Relaxed structures: GaP0.375Sb0.625/In0.25Al0.75P on In0.269Ga0.731As(001)

Each layer is strained to the substrate's lattice, and an alloy is one quasirandom cell.

Bulk GaP0.375Sb0.625, strained in its (001) plane (GaP0.375Sb0.625), relaxed in r2SCAN+rVV10:
{"group": "Pm", "cell": {"a": 8.157, "b": 8.157, "c": 11.845, "beta": 90.0}, "sites": [["Ga", "1a", 0.2534, 0, 0.3117], ["Ga", "1a", 0.2693, 0, 0.8211], ["Ga", "1a", 0.7273, 0, 0.8262], ["Ga", "1a", 0.7504, 0, 0.3301], ["Ga", "1b", 0.2495, 0.5, 0.8052], ["Ga", "1b", 0.2663, 0.5, 0.3016], ["Ga", "1b", 0.7289, 0.5, 0.3194], ["Ga", "1b", 0.7509, 0.5, 0.8119], ["Ga", "2c", 0.0017, 0.228, 0.5522], ["Ga", "2c", 0.0207, 0.2493, 0.0791], ["Ga", "2c", 0.4835, 0.2322, 0.0661], ["Ga", "2c", 0.4963, 0.2496, 0.5397], ["P", "1a", 0.0058, 0, 0.4298], ["P", "1a", 0.4923, 0, 0.9458], ["P", "1a", 0.4963, 0, 0.4306], ["P", "1b", 0.4919, 0.5, 0.4303], ["P", "2c", 0.258, 0.2452, 0.1942], ["Sb", "1a", 0.0038, 0, 0.9438], ["Sb", "1b", 0.0031, 0.5, 0.4327], ["Sb", "1b", 0.0066, 0.5, 0.9442], ["Sb", "1b", 0.4943, 0.5, 0.9425], ["Sb", "2c", 0.2552, 0.2425, 0.6811], ["Sb", "2c", 0.7433, 0.2432, 0.6815], ["Sb", "2c", 0.7463, 0.2449, 0.1926]]}

A superlattice of the two layers (17 Al, 24 Ga, 7 In, 35 P and 13 Sb atoms), relaxed in r2SCAN:
96
Lattice="8.1572 0 0 0 8.1572 0 0 0 33.8217" pbc="T T T"
Ga 3.979 0.04 0.82
Ga 3.98 4.042 0.855
Ga 0.111 4.08 0.861
Ga 0.112 8.156 0.852
P 2.061 0.019 2.243
Sb 6.105 0.02 2.323
P 2.056 4.061 2.257
Sb 6.111 4.06 2.339
Ga 2.048 2.038 3.648
Ga 2.123 6.121 3.565
Ga 6.118 2.037 3.926
Ga 5.97 6.123 3.853
P 0.05 2.038 5.105
P 4.026 2.039 5.095
P 3.986 6.12 5.095
Sb 0.036 6.121 5.193
Ga 4.031 0.005 6.408
Ga 4.031 4.076 6.408
Ga 0.018 0.194 6.58
Ga 0.018 3.888 6.58
Sb 2.08 0.066 8.111
Sb 6.056 0.059 8.098
Sb 2.082 4.016 8.117
Sb 6.055 4.023 8.102
Ga 2.03 6.123 9.59
Ga 6.13 6.122 9.658
Ga 2.191 2.037 9.781
Ga 5.933 2.038 9.829
P 4.017 2.032 11.246
Sb 4.036 6.13 11.214
Sb 0.031 2.042 11.253
Sb 0.054 6.125 11.254
Ga 3.954 0.155 12.701
Ga 3.948 3.93 12.658
Ga 0.174 0.01 12.875
Ga 0.175 4.08 12.867
P 2.124 0.052 14.239
Sb 6.085 0.062 14.221
P 2.141 4.045 14.207
Sb 6.063 4.038 14.176
Ga 2.226 6.116 15.504
Ga 2.094 2.066 15.646
Ga 5.895 6.113 15.687
Ga 6.112 2.072 15.853
Sb 0.017 6.025 16.927
P 0.049 2.14 17.007
P 4.064 2.043 17.11
P 4.028 6.119 17.11
Al 4.083 0.014 18.429
Al 4.078 4.064 18.422
In 8.147 0.104 18.5
Al 8.156 3.954 18.513
P 2.059 4.048 19.71
P 2.16 0.016 19.791
P 6.094 4.043 19.818
P 5.997 0.019 19.897
Al 6.078 2.043 21.225
In 2.057 6.094 21.213
Al 6.101 6.1 21.155
In 2.085 2.051 21.269
P 8.051 2.034 22.612
P 4.206 6.103 22.601
P 8.035 6.114 22.568
P 4.194 2.043 22.689
Al 4.131 4.101 23.907
Al 8.105 4.093 23.884
Al 4.133 8.124 23.914
Al 8.108 8.134 23.89
P 2.047 4.177 25.104
P 2.039 8.052 25.13
P 6.112 4.08 25.238
P 6.126 8.149 25.264
In 2.064 2.05 26.543
Al 6.11 2.052 26.535
Al 2.058 6.099 26.53
Al 6.112 6.099 26.535
P 8.143 6.016 27.79
P 8.043 2.134 27.886
P 4.11 6.115 27.876
P 4.211 2.036 27.967
Al 4.146 4.095 29.223
Al 8.098 4.101 29.215
Al 4.152 8.136 29.232
In 8.084 8.127 29.227
P 2.04 4.087 30.361
P 2.141 8.148 30.456
P 6.124 4.102 30.658
P 6.019 8.137 30.755
In 2.032 2.064 31.878
In 2.068 6.092 31.913
Al 6.109 2.059 32.01
Al 6.102 6.099 32.058
P 4.112 2.062 33.339
P 8.113 2.043 33.361
P 4.123 6.098 33.412
P 8.128 6.114 33.371
